Relaxed crystal structures

Pd5O2F6 (P-42m), relaxed in r2SCAN:
{"group": "P-42m", "cell": {"a": 4.233, "c": 9.936}, "sites": [["Pd", "1a", 0, 0, 0], ["Pd", "4n", 0.2501, 0.2501, 0.3653], ["O", "1c", 0, 0, 0.5], ["O", "1b", 0.5, 0.5, 0.5], ["F", "2e", 0.5, 0, 0], ["F", "2g", 0, 0, 0.2232], ["F", "2h", 0.5, 0.5, 0.2303]]}

PdF2 (Pbca), relaxed in r2SCAN:
{"group": "Pbca", "cell": {"a": 9.964, "b": 6.121, "c": 5.659}, "sites": [["Pd", "8c", 0.1302, 0.1193, 0.8873], ["F", "8c", 0.0098, 0.1357, 0.2107], ["F", "8c", 0.2434, 0.119, 0.5573]]}

PdF2 (Pbca), relaxed in HSE06:
{"group": "Pbca", "cell": {"a": 10.062, "b": 6.132, "c": 5.73}, "sites": [["Pd", "8c", 0.1307, 0.1174, 0.8809], ["F", "8c", 0.0127, 0.1389, 0.199], ["F", "8c", 0.2405, 0.1177, 0.5498]]}

Pd2PtF6 (P42/mnm), relaxed in r2SCAN:
{"group": "P4_2/mnm", "cell": {"a": 5.029, "c": 10.179}, "sites": [["Pt", "2a", 0, 0, 0], ["Pd", "4e", 0, 0, 0.3338], ["F", "4f", 0.3031, 0.3031, 0], ["F", "8j", 0.3033, 0.3033, 0.332]]}

Ni2PdO3 (P-3m1), relaxed in r2SCAN:
{"group": "P-3m1", "cell": {"a": 2.986, "c": 7.611}, "sites": [["Pd", "1a", 0, 0, 0], ["Ni", "2d", "1/3", "2/3", 0.656], ["O", "2d", "1/3", "2/3", 0.1979], ["O", "1b", 0, 0, 0.5]]}
